Relaxed point defects in SrGaMgLiSe4 (I-4)

Each is one defect in a periodic cell, named by the atoms that it adds and removes. Nearby atoms may have rearranged, and its site needn't be the most stable one. Unless it was free, the lattice is the bulk crystal's, which may come from another functional.

K in place of one Sr atom (Ga6KLi6Mg6Se24Sr5, charge +1), relaxed in r2SCAN:
48
Lattice="-6.9115 0 8.3178 -6.9115 0 -8.3178 -3.4557 -10.3672 -4.1589" pbc="T T T"
Se -8.853 -8.839 -9.522
Ga -10.421 -10.123 -8.312
Sr -6.863 -7.08 -8.23
Se -8.804 -4.735 -6.929
Mg -6.338 -4.005 -6.929
Se -11.743 -8.923 -6.761
Mg -13.889 -10.358 -6.348
Li -10.201 -6.912 -6.087
Se -8.641 -0.248 -5.987
Se -12.292 -5.468 -5.42
Se -5.407 -5.802 -5.314
Se -8.281 -8.586 -5.204
Sr -10.261 -3.367 -4.36
Ga -13.749 -6.917 -4.152
Sr -3.496 -3.488 -4.192
Ga -7.004 -7.002 -4.011
Se -5.701 -1.446 -3.02
Se -8.41 -5.509 -2.794
Se -12.392 -8.284 -2.745
Li -7.55 -10.214 -2.547
Se -5.433 -8.217 -2.264
Li -13.789 -3.409 -2.17
Mg -3.551 -0.157 -2.19
Mg -3.207 -6.844 -2.109
Li -13.827 -10.312 -2.006
Li -6.912 -3.517 -2.034
Mg -10.446 -6.849 -1.925
Se -2.133 -2.154 -1.522
Se -9.056 -2.094 -1.455
Se -4.843 -4.991 -1.363
Se -9.005 -8.812 -1.149
Se -11.933 -4.835 -0.973
Ga -3.421 -3.515 -0.091
Sr -7.135 -0.109 -0.006
Ga -10.33 -3.36 0.111
Sr -6.885 -6.877 0.266
Se -4.929 -2.154 1.197
Se -11.868 -9.094 1.316
Se -8.953 -4.844 1.39
Se -11.752 -2.025 1.52
Li -10.328 -7.076 1.99
Mg -6.898 -3.492 2.204
Se -8.313 -1.416 2.731
Se -8.245 -8.294 2.821
Ga -6.947 -0.034 4.119
Se -5.437 -1.489 5.284
Se -8.217 -5.426 5.411
K -6.825 -0.09 8.063

K in place of one Sr atom (Ga15KLi15Mg15Se60Sr14, charge -1), relaxed in r2SCAN:
120
Lattice="13.823 6.9115 0 -6.9115 13.823 0 3.4557 10.3672 12.4767" pbc="T T T"
Sr 0.009 6.886 0.007
Ga 3.453 10.365 0.002
Sr 6.901 13.843 0.007
K 6.914 20.727 0.004
Ga -3.456 10.358 0.054
Ga 10.361 10.374 0.052
Se 2.038 4.836 1.319
Se -2.005 8.929 1.332
Se 4.88 8.961 1.326
Se 2.026 11.767 1.33
Se 8.911 11.797 1.335
Se -2.043 15.877 1.308
Se 4.871 15.892 1.318
Se 2.038 18.675 1.308
Se 11.735 9.005 1.439
Se -4.828 11.72 1.448
Mg 0 17.275 2.041
Mg 0.012 3.421 2.083
Li 3.455 6.898 2.065
Li 10.401 6.888 2.074
Mg -0.002 10.361 2.087
Mg 6.909 10.366 2.089
Li -3.491 13.841 2.076
Li 3.455 13.831 2.064
Li 10.367 13.818 2.103
Mg 6.899 17.303 2.091
Se 5.514 5.48 2.814
Se 1.411 8.331 2.826
Se 8.318 8.325 2.817
Se -1.405 12.405 2.817
Se 5.5 12.399 2.827
Se 12.439 12.395 2.835
Se 8.297 15.243 2.84
Se 1.4 15.25 2.816
Se -5.479 15.28 2.948
Se 5.478 19.273 2.946
Ga 6.914 6.906 4.142
Ga -0.002 13.824 4.143
Ga 0.003 6.916 4.161
Sr 3.455 10.366 4.157
Sr 10.378 10.361 4.15
Ga 6.905 13.814 4.165
Sr -3.444 17.295 4.174
Sr 3.444 17.259 4.176
Sr 10.354 17.282 4.153
Ga 6.91 20.732 4.192
Se 1.427 5.513 5.496
Se 5.492 8.306 5.469
Se 1.416 12.422 5.471
Se 8.337 12.41 5.486
Se -1.423 15.223 5.487
Se 5.48 15.215 5.5
Se 12.392 15.226 5.488
Se 1.419 19.325 5.486
Se 8.327 19.326 5.534
Se 5.49 22.136 5.535
Mg 3.463 6.915 6.243
Li -0.007 10.375 6.244
Li 6.913 10.353 6.246
Mg 3.445 13.814 6.245
Mg 10.365 13.818 6.239
Li -0.002 17.275 6.238
Li 6.9 17.271 6.233
Mg 3.46 20.721 6.235
Mg 10.359 20.74 6.235
Li 6.92 24.191 6.23
Se 2.05 8.948 6.942
Se 4.86 11.783 6.946
Se 11.774 11.792 6.992
Se 8.96 15.848 6.992
Se 2.052 15.857 6.991
Se -2.053 18.697 6.991
Se 4.853 18.693 7.01
Se 11.761 18.705 6.981
Se 2.06 22.759 6.98
Se 8.971 22.772 7.007
Ga 3.453 10.366 8.287
Sr -0.02 13.835 8.301
Sr 6.907 13.809 8.327
Sr 13.825 13.834 8.322
Ga 3.452 17.274 8.338
Ga 10.358 17.282 8.318
Sr 0.016 20.721 8.302
Sr 6.911 20.734 8.32
Ga 3.46 24.184 8.315
Ga 10.369 24.192 8.337
Se 1.992 11.802 9.529
Se -1.999 22.753 9.531
Se 8.939 11.748 9.643
Se 11.79 15.891 9.64
Se 4.874 22.773 9.65
Se 4.87 15.868 9.662
Se 2.022 18.674 9.663
Se 8.941 18.688 9.653
Se 11.795 22.789 9.661
Se 8.945 25.594 9.66
Li 3.434 13.785 10.406
Li 10.365 13.819 10.373
Mg -0.003 17.277 10.438
Mg 6.911 17.275 10.392
Mg 13.851 17.29 10.391
Li 3.443 20.73 10.412
Li 10.374 20.733 10.41
Mg -0.033 24.173 10.394
Mg 6.905 24.186 10.39
Li 10.38 27.677 10.399
Se 5.554 12.451 11.036
Se 8.267 29.013 11.034
Se 8.343 15.273 11.146
Se 5.509 19.307 11.149
Se 5.479 26.193 11.145
Se 1.396 15.236 11.17
Se -1.4 19.319 11.17
Se 12.439 19.32 11.157
Se 1.381 22.145 11.162
Se 8.311 22.159 11.151
Ga 6.917 13.825 12.428
Ga 6.904 27.641 12.428
Sr 10.39 17.287 12.469
Sr 3.432 24.178 12.469
